Relaxed structures: amorphous SiO2/HfO2 with an oxide layer of 75% Ra and 25% Po

Each slab has the added oxide between SiO2 below and HfO2 above. Learned potentials melted, quenched and relaxed it. DFT then relaxed only its middle, for up to 12 steps.

A slab (Hf24O106Po2Ra6Si24), relaxed in r2SCAN:
162
Lattice="10.5 0 0 0 10.5 0 0 0 30" pbc="T T F"
O 3.448 8.718 5.261
O 0.634 7.739 5.416
O 6.03 9.548 5.391
O 8.596 8.468 5.75
O 4.009 0.845 5.858
O 7.993 0.663 6.023
Si 2.166 7.961 5.987
Si 4.506 9.771 5.973
O 9.42 3.087 6.141
O 9.349 5.873 6.233
O 2.666 6.396 6.213
Si 7.485 9.611 6.164
O 3.148 3.468 6.325
Si 9.773 7.464 6.306
O 10.472 0.589 6.407
Si 9.185 1.55 6.701
Si 3.411 1.947 6.92
Si 9.834 4.478 6.947
Si 2.521 4.906 6.921
O 0.948 4.583 7.095
O 1.863 9.152 7.102
Si 1.078 0.036 7.463
O 2.069 1.305 7.579
O 4.611 9.432 7.57
O 7.209 9.273 7.727
O 10.144 7.732 7.882
O 4.399 2.02 8.218
O 8.902 1.745 8.301
O 3.348 5.159 8.279
O 9.188 4.302 8.435
Si 5.838 8.989 8.525
O 0.243 10.16 8.803
O 5.655 7.423 8.913
Si 0.1 8.57 9.182
O 7.303 5.598 9.457
O 1.555 7.968 9.569
Si 4.091 1.843 9.795
Si 9.368 2.088 9.814
O 0.467 2.453 9.753
Si 8.606 4.784 9.852
Si 3.277 5.042 9.873
O 5.886 9.779 9.944
Si 5.942 6.23 9.995
O 1.613 4.849 10.086
O 4.938 4.93 10.105
O 3.198 0.55 10.214
O 3.145 3.133 10.305
O 9.623 8.287 10.449
O 8.486 3.304 10.463
O 5.492 1.748 10.616
Si 1.439 3.352 10.653
O 3.287 6.423 10.841
O 9.138 0.939 10.912
O 9.429 5.688 10.908
Si 2.127 7.535 11.01
Si 5.841 0.259 11.23
O 6.114 6.737 11.554
Si 9.825 7.113 11.585
O 2.886 8.767 11.673
Si 3.052 10.369 11.725
O 0.917 7.007 11.931
O 7.117 0.103 12.202
O 1.148 3.245 12.191
O 4.614 10.462 12.278
Si 8.499 1.004 12.414
O 1.898 0.539 12.536
O 7.962 2.476 12.846
Po 4.968 5.695 12.933
O 9.076 7.377 12.969
O 9.475 0.438 13.523
O 6.21 4.312 13.83
Po 0.419 4.214 13.926
Si 7.276 3.023 14.228
Hf 0.87 0.214 14.321
O 2.256 4.912 14.292
O 5.113 6.992 14.353
O 0.404 8.721 14.434
Si 9.646 7.678 14.532
Ra 5.876 9.687 14.805
O 6.366 1.895 14.916
O 0.805 2.499 14.889
O 2.882 0.063 15.001
O 8.413 3.664 15.162
O 10.203 6.273 15.171
Ra 3.85 2.934 15.336
O 8.382 8.206 15.403
O 0.656 0.217 16.288
Ra 2.386 6.719 16.287
Ra 7.225 5.802 16.384
Hf 2.616 10.42 16.968
O 3.991 8.93 17.141
Ra 9.389 2.053 17.18
O 4.298 5.079 17.16
O 3.753 1.426 17.444
Ra 9.757 8.751 17.933
O 8.19 3.95 18.526
O 1.411 10.114 18.587
O 0.502 3.562 18.726
O 0.746 6.561 18.685
O 8.537 6.627 18.664
O 5.991 6.901 18.744
O 6.144 10.36 18.746
O 5.542 3.305 19.023
Hf 4.869 8.637 19.007
Hf 4.63 5.255 19.087
Hf 4.72 1.442 19.246
Hf 9.726 5.133 19.234
O 3.495 7.182 19.362
O 8.26 1.58 19.948
O 3.795 10.069 19.9
O 3.011 1.912 20.117
O 2.961 4.823 20.081
O 8.389 8.762 20.239
Hf 7.241 3.392 20.271
Hf 1.822 6.746 20.342
Hf 1.606 3.301 20.367
Hf 7.354 6.916 20.356
Hf 1.888 10.488 20.439
Hf 7.326 10.416 20.469
O 8.44 5.099 20.79
O 5.916 5.192 20.791
O 1.048 8.593 20.843
O 0.626 1.545 20.916
O 5.894 1.55 20.931
O 0.564 5.126 20.907
O 5.903 8.548 20.852
O 7.101 3.347 22.537
O 1.851 3.357 22.536
O 1.854 6.845 22.531
O 7.103 6.849 22.534
O 1.853 10.348 22.535
O 7.104 10.343 22.536
O 4.576 3.346 22.73
O 9.824 3.351 22.727
O 4.578 6.846 22.727
O 9.827 6.849 22.724
O 4.577 10.345 22.727
O 9.829 10.351 22.73
Hf 0.442 1.602 23.02
Hf 5.692 1.596 23.021
Hf 0.444 5.1 23.017
Hf 5.693 5.098 23.02
Hf 0.445 8.597 23.015
Hf 5.696 8.595 23.02
Hf 3.107 3.348 24.119
Hf 8.358 3.348 24.12
Hf 3.108 6.845 24.116
Hf 8.361 6.846 24.117
Hf 3.109 10.345 24.118
Hf 8.359 10.346 24.119
O 1.815 1.603 24.489
O 4.255 1.594 24.543
O 7.064 1.597 24.49
O 9.505 1.599 24.545
O 1.816 5.103 24.493
O 4.258 5.096 24.544
O 7.067 5.1 24.49
O 9.508 5.098 24.543
O 1.817 8.597 24.487
O 4.258 8.595 24.544
O 7.068 8.598 24.494
O 9.509 8.596 24.54

A slab (Hf24O106Po2Ra6Si24), relaxed in r2SCAN:
162
Lattice="10.5 0 0 0 10.5 0 0 0 30" pbc="T T F"
O 0.962 0.732 5.335
O 6.463 9.793 5.281
O 8.982 10.395 5.342
O 8.366 7.775 5.519
O 3.79 0.089 5.563
O 9.45 2.54 5.583
O 7.145 3.904 5.662
Si 9.97 1.032 5.942
O 9.337 5.275 5.892
Si 7.912 9.303 5.86
O 4.889 5.607 5.965
O 4.597 8.189 6.009
Si 5.062 9.721 6.119
Si 2.286 0.317 6.199
O 4.737 3.018 6.205
Si 8.681 3.822 6.23
Si 5.747 4.28 6.397
Si 9.066 6.73 6.574
Si 4.341 6.861 6.87
O 0.046 7.358 6.904
O 1.889 9.407 6.91
O 2.49 1.681 7.072
O 2.732 6.909 7.215
Si 3.699 2.698 7.395
Si 1.471 7.931 7.468
O 7.829 9.237 7.494
O 9.979 0.842 7.558
O 5.452 10.163 7.658
O 8.748 3.639 7.85
O 8.011 6.479 7.834
O 3.157 4.156 7.935
O 6.177 4.528 7.948
O 5.326 6.929 8.18
Si 6.807 9.943 8.548
O 4.516 2.015 8.614
O 0.675 4.201 8.574
Si 6.609 5.971 8.554
O 1.293 8.089 9.022
Si 9.383 0.65 9.091
O 7.735 0.653 9.1
Si 9.748 3.599 9.132
Si 2.193 4.409 9.238
O 9.855 2.082 9.738
O 6.232 9.001 9.79
O 9.877 9.809 9.942
O 2.267 5.866 10.016
O 6.986 6.011 10.05
Si 4.479 2.829 10.145
O 2.854 3.271 10.24
O 9.207 4.561 10.334
Si 2.134 7.501 10.253
O 3.551 8.273 10.342
O 5.266 4.23 10.604
O 9.18 7.138 10.829
Si 8.316 5.774 10.927
Si 5.103 8.486 10.909
O 4.976 1.651 11.113
Si 9.963 8.58 11.116
O 1.045 8.008 11.386
O 5.369 7.005 11.544
Si 5.721 5.391 11.767
O 5.062 9.672 12.004
Po 1.88 0.854 12.14
O 7.385 5.34 12.214
Si 5.076 0.754 12.513
O 9.39 9.123 12.471
O 1.101 2.536 12.564
O 4.856 4.94 13.043
O 3.611 1.065 13.184
Po 0.353 5.822 13.343
O 6.25 1.082 13.514
O 2.244 5.221 13.72
O 1.276 10.354 13.768
O 9.149 0.842 14.233
Si 3.819 5.281 14.275
Hf 10.076 9.582 14.373
O 0.137 7.438 14.466
O 10.011 4.702 14.674
O 4.085 6.638 15.003
Hf 7.499 1.377 15.205
Ra 0.827 2.349 15.315
O 3.857 4 15.311
O 6.335 3.05 15.797
O 7.224 10.174 16.044
O 2.739 9 16.175
O 10 9.581 16.345
Si 4.98 3.651 16.481
Ra 5.264 8.421 16.527
Ra 8.084 5.119 16.565
O 8.764 1.914 16.795
Ra 1.79 6.613 16.794
O 5.398 5.025 17.271
O 4.229 2.641 17.512
O 0.411 3.744 17.53
O 1.508 1.221 17.707
Hf 8.537 10.114 17.676
Hf 2.325 9.875 17.783
O 4.158 10.235 18.441
O 8.235 8.314 18.568
O 6.89 0.595 18.67
Hf 9.612 2.656 18.683
Hf 2.136 2.93 18.672
O 2.785 4.853 18.786
O 4.416 7.305 18.772
O 1.458 8.446 18.791
O 8.44 4.244 18.926
O 9.377 0.649 19.182
Hf 4.988 1.44 19.175
Hf 4.676 5.333 19.28
O 5.77 3.701 19.791
O 3.229 1.992 20.013
O 0.639 2.874 19.975
O 6.446 6.238 20.231
Hf 7.901 7.749 20.5
Hf 4.666 8.004 20.637
Ra 1.065 0.053 20.713
Hf 7.579 0.569 20.653
Hf 7.459 4.338 20.67
Ra 1.139 5.915 20.742
O 6.381 9.033 20.66
O 5.821 1.317 20.9
O 8.448 2.48 20.997
O 3.868 6.093 21.119
O 8.851 5.97 21.171
O 8.9 9.416 21.225
O 3.501 9.361 21.252
O 7.52 0.703 22.844
O 7.52 4.199 22.845
O 7.522 7.697 22.842
O 2.267 0.697 22.858
O 2.268 4.187 22.865
O 2.27 7.685 22.858
O 4.79 0.699 23.042
O 4.793 4.197 23.048
O 4.794 7.695 23.038
O 10.048 7.699 23.049
O 10.045 0.699 23.054
O 10.046 4.197 23.057
Hf 3.673 2.447 23.344
Hf 8.929 2.449 23.336
Hf 3.675 5.945 23.343
Hf 8.931 5.949 23.332
Hf 3.677 9.445 23.335
Hf 8.932 9.449 23.333
Hf 1.013 0.695 24.445
Hf 6.261 0.7 24.427
Hf 1.011 4.194 24.449
Hf 6.264 4.199 24.429
Hf 1.012 7.694 24.443
Hf 6.263 7.698 24.424
O 2.304 2.439 24.822
O 7.551 2.453 24.801
O 2.303 5.943 24.817
O 7.552 5.953 24.796
O 2.304 9.44 24.806
O 7.551 9.45 24.794
O 5.112 2.449 24.863
O 10.36 2.446 24.873
O 10.36 5.949 24.869
O 5.113 5.952 24.863
O 5.112 9.449 24.857
O 10.361 9.447 24.871

A slab (Hf24O106Po2Ra6Si24), relaxed in r2SCAN:
162
Lattice="10.5 0 0 0 10.5 0 0 0 30" pbc="T T F"
O 3.967 4.629 5.181
O 3.258 1.998 5.416
O 1.226 3.705 5.472
O 4.621 7.228 5.514
Si 2.859 3.557 5.776
O 6.643 5.344 5.844
Si 5.016 5.669 5.928
O 9.648 1.973 6.244
O 9.304 4.615 6.224
O 6.356 9.007 6.178
O 3.869 9.921 6.233
O 8.404 7.239 6.282
Si 4.815 8.59 6.448
O 8.76 9.915 6.405
Si 10.417 3.417 6.455
Si 8.084 5.656 6.609
Si 3.644 0.997 6.663
Si 7.81 8.662 6.81
Si 8.967 0.831 7.193
O 5.014 1.647 7.251
O 2.965 3.715 7.387
O 4.716 5.544 7.506
O 2.458 1.23 7.805
O 7.546 1.38 7.751
O 0.539 3.223 7.973
O 4.599 8.04 7.977
O 8.011 5.58 8.237
O 2.336 6.853 8.161
Si 2.073 2.758 8.339
Si 6.07 1.26 8.398
Si 3.93 6.607 8.403
O 7.625 8.585 8.443
O 9.85 0.458 8.487
O 5.637 10.237 8.767
O 10.43 6.488 8.961
O 0.984 8.976 9.053
Si 1.223 7.402 9.207
O 6.003 2.41 9.543
Si 9.059 5.72 9.494
Si 6.614 9.185 9.555
Si 0.239 10.262 9.651
O 2.531 3.1 9.823
O 3.965 6.234 9.975
O 9.286 4.244 10.179
O 6.197 5.085 10.202
O 6.029 7.874 10.29
O 1.333 0.669 10.437
O 7.233 10.201 10.645
Si 5.998 3.549 10.685
O 8.284 6.583 10.66
O 1.679 7.175 10.765
O 9.722 9.665 10.77
Si 6.661 6.498 10.898
O 9.013 1.674 11.009
Si 2.986 3.396 11.341
Si 2.995 6.365 11.274
Si 8.586 0.144 11.411
Si 8.845 3.246 11.414
O 4.616 3.338 11.518
O 7.229 3.347 11.724
O 2.558 4.891 11.748
Si 1.807 0.753 12.037
O 3.215 10.372 12.216
O 2.313 2.305 12.296
O 6.215 6.482 12.448
O 3.658 7.193 12.467
O 9.66 3.52 12.75
O 0.691 0.27 13.025
O 8.392 10.352 12.964
Ra 0.1 8.081 13.243
Si 5.054 7.254 13.361
O 5.482 8.853 13.379
Po 4.494 0.042 13.823
O 0.348 5.645 13.984
Si 9.815 4.468 14.164
Po 9.15 1.187 14.465
O 8.333 4.921 14.582
Ra 5.976 3.991 14.729
O 4.907 6.53 14.738
O 7.286 1.693 14.828
O 3.35 9.682 15.123
O 10.313 3.292 15.244
O 0.602 8.185 15.806
O 9.022 10.161 15.781
O 1.188 0.853 16.376
O 4.559 1.507 16.377
O 2.895 3.794 16.492
Ra 2.702 6.624 16.512
Ra 8.698 6.475 16.785
Hf 0.919 3.274 16.932
Hf 0.167 9.636 16.944
Hf 3.072 0.224 16.998
Ra 6.744 10.252 17.346
O 0.577 5.098 17.401
O 5.891 4.239 17.547
Hf 4.254 3.107 17.741
O 4.116 9.348 18.014
O 6.765 7.657 18.18
O 1.696 9.47 18.23
O 2.85 1.717 18.417
O 10.276 2.586 18.434
O 9.631 8.759 18.422
O 6.062 2.043 18.941
O 8.309 5.156 18.978
O 2.834 6.871 19.255
Hf 6.829 4.094 19.414
O 3.357 4.157 19.4
Hf 2.998 8.937 19.727
O 6.32 9.725 19.908
O 8.746 0.414 20.016
Hf 6.537 7.745 20.035
Ra 0.102 5.63 20.073
O 5.699 5.627 20.13
Hf 9.877 1.99 20.262
Hf 9.931 9.357 20.276
O 0.923 0.574 20.36
Hf 2.673 1.902 20.416
O 3.898 0.192 20.45
Hf 3.768 5.783 20.533
Hf 5.821 0.972 20.584
O 8.094 3.025 20.819
O 4.542 7.895 20.847
O 1.179 8.366 20.844
O 1.106 3.124 20.944
O 8.368 8.133 20.881
O 4.582 2.653 21.006
O 2.893 1.572 22.547
O 6.39 1.574 22.545
O 9.889 1.572 22.542
O 2.893 6.822 22.545
O 6.386 6.823 22.547
O 9.891 6.821 22.542
O 2.894 4.099 22.738
O 6.387 4.1 22.739
O 9.892 4.097 22.737
O 2.893 9.349 22.738
O 9.891 9.349 22.737
O 6.389 9.351 22.737
Hf 1.143 2.983 23.025
Hf 4.64 2.982 23.029
Hf 8.14 2.984 23.027
Hf 1.141 8.235 23.024
Hf 4.641 8.232 23.028
Hf 8.14 8.235 23.026
Hf 2.893 0.318 24.129
Hf 6.392 0.32 24.129
Hf 9.892 0.322 24.127
Hf 2.893 5.569 24.129
Hf 6.39 5.568 24.131
Hf 9.892 5.569 24.126
O 1.137 1.615 24.499
O 4.645 1.613 24.505
O 8.143 1.613 24.502
O 1.138 6.863 24.495
O 4.641 6.862 24.503
O 8.143 6.86 24.496
O 1.144 4.421 24.552
O 4.639 4.419 24.56
O 8.14 4.419 24.553
O 1.144 9.673 24.55
O 4.642 9.67 24.556
O 8.14 9.671 24.552

A slab (Hf24O106Po2Ra6Si24), relaxed in r2SCAN:
162
Lattice="10.5 0 0 0 10.5 0 0 0 30" pbc="T T F"
O 2.502 4.258 5.058
O 5.231 5.897 5.28
O 10.445 3.09 5.476
Si 3.899 4.96 5.707
O 7.493 2.953 5.902
O 7.966 6.501 5.936
O 4.702 3.563 6.035
Si 1.437 3.488 6.071
Si 9.06 3.06 6.416
Si 6.396 6.218 6.424
O 0.376 6.528 6.449
O 2.119 2.193 6.735
O 3.147 6.063 6.68
Si 6.14 3.351 6.784
Si 9.309 6.097 6.819
O 9.16 4.525 7.061
O 5.918 7.503 7.279
O 9.197 1.808 7.45
O 1.319 4.409 7.431
O 6.425 4.864 7.361
Si 1.668 5.991 7.37
O 5.834 2.175 7.854
O 5.696 10.062 8.018
O 3.481 0.656 8.1
Si 2.323 1.757 8.287
O 9.209 6.753 8.268
Si 6.169 8.598 8.439
Si 5.029 0.92 8.518
O 7.749 8.847 8.63
O 0.892 1.212 8.809
O 1.892 6.64 8.85
Si 9.854 1.72 8.932
O 3.002 2.908 9.212
Si 8.719 7.788 9.342
O 5.332 8.134 9.728
O 9.693 3.097 9.797
O 10.002 8.569 9.889
O 9.285 0.599 9.995
O 5.018 1.39 10.09
Si 4.114 2.771 10.39
Si 1.923 6.108 10.393
O 7.888 7.043 10.487
O 0.737 5.03 10.572
O 5.153 3.947 10.682
O 3.283 5.389 10.788
Si 9.96 9.869 10.83
Si 10.093 4.045 11.072
O 1.566 7.372 11.349
Si 4.93 8.428 11.295
O 3.481 9.25 11.285
O 0.956 9.984 11.432
O 8.859 4.911 11.631
O 3.289 2.431 11.74
Si 4.754 5.352 11.683
Si 7.798 6.113 11.791
Si 2.045 8.824 11.843
O 4.605 7.005 11.981
O 6.013 9.309 12.024
O 8.895 9.608 12.039
O 6.41 5.43 12.051
O 0.001 3.177 12.382
Ra 6.685 1.074 12.542
O 4.282 4.571 13.101
O 8.192 7.109 13.054
Si 3.579 3.122 13.171
Si 8.595 8.664 13.339
O 2.087 8.753 13.492
Si 0.591 2.912 13.875
O 2.171 3.33 13.914
O 4.458 2.066 14.041
O 10.03 8.479 14.119
O 0.465 1.347 14.196
O 7.726 9.513 14.385
Si 1.04 8.346 14.708
Po 2.744 0.503 14.926
O 0.048 3.787 15.153
O 1.21 6.974 15.447
Po 9.27 0.194 15.694
O 1.266 9.625 15.743
Ra 8.985 6.114 15.966
O 4.013 10.071 16.137
O 7.537 3.929 16.216
O 7.564 1.218 16.252
Ra 4.945 3.455 16.314
O 2.405 1.857 16.431
Ra 3.52 7.127 16.884
Hf 0.959 3.24 16.955
O 10.093 1.662 17.069
O 9.099 9.441 17.236
O 2.377 4.621 17.385
Hf 8.316 2.736 17.464
O 5.524 5.625 17.651
O 9.774 4.234 17.854
Ra 6.1 10.087 17.999
Ra 2.203 10.28 18.491
O 4.194 8.655 19.026
O 1.193 2.924 19.082
O 7.225 3.34 19.094
O 0.41 8.423 19.103
O 8.218 1.007 19.225
O 4.317 3.386 19.216
O 7.716 8.545 19.304
Hf 9.325 9.708 19.3
Hf 2.552 4.548 19.415
Hf 5.866 5.003 19.441
O 7.844 5.806 19.407
Hf 9.538 4.864 19.848
O 0.915 5.728 19.831
O 3.771 6.036 19.767
O 0.114 0.507 20.193
O 5.804 1.06 20.49
O 2.723 1.065 20.746
Hf 7.457 2.126 20.733
Hf 4.341 7.775 20.773
Hf 0.968 2.04 20.894
Hf 4.295 2.246 20.919
O 5.911 6.349 20.934
Hf 7.647 7.388 20.891
Hf 0.606 7.533 20.858
O 9.465 3.272 21.111
O 5.996 3.548 21.344
O 2.516 3.626 21.323
O 9.446 6.282 21.266
O 2.42 8.416 21.3
O 9.444 8.817 21.293
O 6.008 8.786 21.402
O 0.722 2.338 22.985
O 4.219 2.338 22.985
O 7.721 2.34 22.984
O 0.723 7.588 22.987
O 4.22 7.588 22.988
O 7.724 7.59 22.987
O 0.727 4.865 23.182
O 4.226 4.865 23.181
O 7.727 4.867 23.179
O 0.726 10.114 23.181
O 4.225 10.114 23.181
O 7.726 10.115 23.178
Hf 2.476 3.75 23.471
Hf 5.976 3.751 23.469
Hf 9.476 3.752 23.469
Hf 2.475 9.001 23.473
Hf 5.975 9.002 23.47
Hf 9.475 9.002 23.471
Hf 0.726 1.087 24.569
Hf 4.226 1.087 24.569
Hf 7.726 1.088 24.567
Hf 0.728 6.337 24.571
Hf 4.228 6.335 24.571
Hf 7.727 6.336 24.57
O 2.472 2.38 24.944
O 5.973 2.381 24.94
O 9.473 2.381 24.94
O 2.473 7.63 24.946
O 5.973 7.631 24.943
O 9.475 7.631 24.944
O 2.478 5.188 24.996
O 5.978 5.19 24.995
O 9.477 5.19 24.995
O 2.476 10.439 24.995
O 5.977 10.44 24.994
O 9.476 10.44 24.995

A slab (Hf24O106Po2Ra6Si24), relaxed in r2SCAN:
162
Lattice="10.5 0 0 0 10.5 0 0 0 30" pbc="T T F"
O 4.016 4.548 5.374
O 9.2 5.596 5.446
O 1.372 5.433 5.493
O 5.059 8.904 5.455
O 6.581 5.103 5.58
O 3.246 7.139 5.553
O 7.426 7.683 5.619
O 5.934 2.507 5.738
O 7.062 10.428 5.692
O 8.515 2.015 5.841
O 2.529 9.743 5.832
O 0.161 3.307 6.014
Si 5.436 4.038 6.045
Si 2.9 5.617 5.961
Si 7.759 6.128 6.028
O 0.315 0.647 6.144
Si 3.629 8.592 6.125
Si 6.535 8.962 6.121
Si 0.003 4.905 6.167
Si 7.073 1.446 6.271
Si 9.963 1.967 6.544
Si 1.467 10.311 6.917
O 2.956 5.472 7.587
O 7.894 6.068 7.639
O 0.84 8.974 7.635
O 5.168 4.098 7.66
O 10.377 5.223 7.766
O 3.792 8.636 7.761
O 6.391 8.9 7.76
O 7.075 1.338 7.89
O 2.117 0.875 7.99
O 5.305 6.587 8.12
O 9.82 1.981 8.164
Si 4.356 5.309 8.385
O 4.625 1.343 8.469
Si 5.158 8.145 8.502
Si 9.157 5.873 8.619
Si 10.434 8.827 9.023
Si 6.106 1.586 9.121
O 9.379 10.091 9.126
Si 3.147 1.297 9.159
O 9.71 7.341 9.162
Si 9.698 1.165 9.542
O 6.5 3.107 9.597
O 2.883 2.784 9.768
O 8.7 4.84 9.818
O 4.071 5.088 9.96
O 5.099 8.468 10.043
O 6.41 0.58 10.34
O 0.91 9.001 10.317
O 2.981 0.255 10.415
O 0.556 1.102 10.403
O 8.756 2.167 10.42
Si 7.863 3.524 10.371
Si 3.512 3.837 10.829
Si 1.477 10.391 11.017
Si 5.207 8.132 11.626
O 4.697 3.132 11.693
Si 6.749 0.238 11.901
O 7.368 3.878 11.877
O 2.367 4.283 11.899
O 6.253 7.054 12.072
O 3.676 7.826 12.135
O 8.197 10.178 12.225
O 5.586 9.638 12.335
Po 10.199 6.221 12.423
Si 6.074 3.203 12.638
O 1.453 10.398 12.598
O 6.379 1.571 12.791
O 1.159 7.532 12.782
Si 2.736 7.448 13.406
Si 2.142 4.479 13.52
O 0.476 4.844 13.638
Ra 3.772 0.808 13.76
O 9.168 7.31 13.75
Po 9.663 9.473 13.767
O 2.91 5.874 13.89
O 5.739 3.872 14.018
O 2.376 3.254 14.489
O 2.964 8.427 14.638
Ra 6.331 7.641 14.657
O 8.23 9.744 15.145
O 0.201 9.923 15.461
O 5.293 9.801 15.76
Ra 6.329 3.968 16.497
Ra 0.729 3.619 16.842
Ra 2.47 9.851 16.762
O 7.183 6.435 16.867
Hf 9.271 10.358 16.983
O 4.404 1.305 17.32
O 7.574 1.295 17.294
O 0.005 1.27 17.393
Hf 5.968 10.427 17.39
O 7.612 9.197 18.134
O 10.138 9.14 18.361
Hf 6.92 7.166 18.594
O 5.112 8.688 18.636
O 1.904 5.818 18.733
O 5.177 5.993 18.693
O 2.126 8.351 18.737
O 8.756 3.786 18.758
O 2.293 2.988 18.862
O 5.7 3.335 18.928
Hf 4.089 2.068 19.151
O 8.928 6.933 19.165
Hf 7.637 2.15 19.291
Hf 3.582 7.119 19.312
Hf 0.446 7.338 19.263
O 6.021 0.802 19.49
O 8.797 0.684 19.93
O 3.571 0.4 20.063
Hf 8.745 9.238 20.074
Ra 1.021 0.674 20.285
Hf 1.899 4.426 20.379
Hf 5.418 4.699 20.436
O 7.088 5.829 20.364
Hf 8.93 4.886 20.453
Hf 5.148 9.723 20.492
O 0.254 5.771 20.591
O 3.597 5.669 20.705
O 6.993 8.62 20.784
O 3.788 3.2 20.919
O 0.21 3.264 20.895
O 7.276 3.283 20.942
O 3.826 8.292 20.934
O 0.006 8.526 20.862
O 1.908 4.466 22.552
O 5.41 4.467 22.551
O 8.909 4.466 22.55
O 1.907 9.718 22.563
O 5.41 9.717 22.561
O 8.907 9.718 22.566
O 1.909 1.937 22.75
O 5.406 1.938 22.751
O 8.907 1.939 22.752
O 1.908 7.192 22.755
O 5.407 7.191 22.755
O 8.908 7.191 22.756
Hf 0.158 3.052 23.032
Hf 3.657 3.051 23.035
Hf 7.156 3.053 23.033
Hf 0.158 8.306 23.048
Hf 3.659 8.304 23.045
Hf 7.158 8.305 23.046
Hf 1.908 0.469 24.145
Hf 5.407 0.467 24.144
Hf 8.906 0.47 24.147
Hf 1.907 5.714 24.137
Hf 5.407 5.714 24.137
Hf 8.907 5.713 24.138
O 0.157 4.418 24.508
O 3.659 4.418 24.508
O 7.16 4.419 24.508
O 0.159 9.672 24.523
O 3.662 9.67 24.519
O 7.156 9.672 24.522
O 0.158 1.614 24.562
O 3.656 1.612 24.566
O 7.155 1.614 24.563
O 0.158 6.858 24.567
O 3.656 6.858 24.567
O 7.155 6.859 24.566

A slab (Hf24O106Po2Ra6Si24), relaxed in r2SCAN:
162
Lattice="10.5 0 0 0 10.5 0 0 0 30" pbc="T T F"
O 6.726 3.791 5.137
O 4.233 2.712 5.207
O 1.91 1.123 5.597
O 9.252 4.657 5.633
Si 5.255 3.833 5.822
O 4.84 5.424 5.801
O 0.233 6.815 5.95
O 0.331 9.541 5.972
Si 3.357 1.663 6.123
Si 7.985 3.82 6.165
O 4.16 0.255 6.351
O 8.543 8.26 6.426
O 8.288 2.269 6.484
Si 10.364 5.351 6.589
Si 10.164 8.204 6.585
Si 1.011 0.326 6.698
O 1.026 4.237 6.732
O 6.202 9.382 6.825
O 4.175 7.852 6.957
Si 4.406 6.244 7.167
Si 4.647 9.438 7.204
O 10.489 1.35 7.404
O 2.946 2.609 7.404
O 5.408 3.419 7.419
Si 7.622 9.087 7.479
O 7.623 4.59 7.555
O 3.037 5.492 7.558
Si 8.918 1.454 7.722
Si 2.288 4.052 7.733
O 8.337 10.475 7.816
O 1.908 10.267 7.922
O 9.9 5.67 8.121
O 10.433 8.205 8.2
Si 6.268 4.406 8.408
O 5.475 5.844 8.375
O 4.267 9.809 8.745
O 7.386 8.302 8.864
O 8.599 2.178 9.119
Si 10.288 6.881 9.127
O 1.666 3.988 9.26
Si 2.732 9.854 9.262
O 2.219 8.386 9.778
O 6.838 3.919 9.872
Si 8.334 3.259 10.239
O 0.922 6.322 10.223
O 9.262 7.389 10.27
O 9.628 4.245 10.37
Si 7.971 8.403 10.389
O 2.739 0.308 10.536
Si 0.784 4.473 10.54
O 8.293 9.969 10.722
Si 1.659 7.687 11.127
O 8.2 2.217 11.504
O 7.064 7.777 11.531
Si 8.682 0.605 11.844
O 10.317 0.655 11.846
Si 3.529 0.082 11.989
O 1.177 4.221 12.006
O 0.785 8.725 12.015
O 2.59 6.835 12.07
O 3.975 9.004 12.118
O 4.669 1.115 12.22
O 7.342 5.221 12.455
O 5.039 6.524 12.501
Si 6.663 6.659 12.674
Si 0.747 10.212 12.809
Si 3.839 7.556 12.899
O 2.264 0.247 13.023
Ra 6.143 2.822 13.078
O 8.043 0.341 13.263
Ra 9.611 4.75 13.696
O 6.921 7.223 14.18
O 0.164 10.28 14.293
O 3.563 7.625 14.463
O 8.561 2.546 14.826
Hf 8.979 0.655 15.162
O 10.35 6.459 15.562
O 8.883 8.9 15.704
Po 5.718 6.348 15.813
O 7.188 0.324 16.173
O 7.364 5.41 16.345
Si 9.883 7.777 16.343
Ra 2.092 0.2 16.5
Ra 2.406 6.472 16.57
Ra 6.471 2.79 16.696
O 10.012 1.035 16.901
O 5.255 7.938 17.073
O 0.669 8.473 17.053
O 4.681 4.846 17.205
Po 7.321 9.113 17.246
O 4.276 1.47 17.4
O 9.004 7.375 17.715
Ra 9.611 4.702 17.905
O 8.275 2.538 18.678
O 8.677 9.896 18.756
Hf 9.851 1.226 18.948
O 0.735 2.717 18.883
O 0.794 6.575 19.027
O 3.521 6.559 19.048
O 3.512 9.778 18.992
O 6.094 9.875 18.999
O 0.78 10.079 19.112
Hf 4.696 1.027 19.207
O 5.682 2.967 19.237
Hf 4.822 4.88 19.241
O 6.119 6.511 19.162
Hf 10.228 8.317 19.184
Hf 4.696 8.161 19.471
O 3.123 4.422 20.202
O 8.358 4.709 20.286
O 3.149 1.392 20.41
Hf 7.335 2.89 20.499
O 8.55 8.044 20.454
Hf 1.732 2.961 20.603
Hf 2.038 6.377 20.564
Hf 2.126 9.999 20.615
Hf 7.45 9.953 20.626
O 8.559 1.142 20.711
Hf 7.386 6.373 20.696
O 3.245 8.184 20.904
O 6.025 1.08 21.002
O 0.737 8.243 21.017
O 0.715 1.181 21.104
O 0.781 4.727 21.12
O 5.921 4.759 21.091
O 6 8.264 21.082
O 1.901 2.953 22.72
O 7.151 2.956 22.719
O 1.899 6.444 22.721
O 7.15 6.446 22.721
O 1.897 9.945 22.717
O 7.147 9.949 22.716
O 4.623 2.946 22.92
O 9.872 2.948 22.914
O 4.621 6.444 22.92
O 9.871 6.447 22.917
O 4.619 9.942 22.914
O 9.87 9.948 22.908
Hf 0.485 1.197 23.2
Hf 5.733 1.194 23.201
Hf 0.488 4.697 23.204
Hf 5.738 4.696 23.207
Hf 0.484 8.197 23.2
Hf 5.733 8.194 23.203
Hf 3.149 2.943 24.307
Hf 8.399 2.946 24.303
Hf 3.147 6.441 24.309
Hf 8.399 6.446 24.306
Hf 3.146 9.94 24.304
Hf 8.398 9.946 24.299
O 1.851 1.198 24.673
O 4.291 1.188 24.727
O 7.102 1.2 24.673
O 9.543 1.194 24.724
O 1.854 4.696 24.682
O 4.297 4.692 24.733
O 7.105 4.699 24.683
O 9.547 4.695 24.727
O 1.85 8.193 24.676
O 4.292 8.194 24.731
O 7.103 8.201 24.674
O 9.543 8.2 24.725
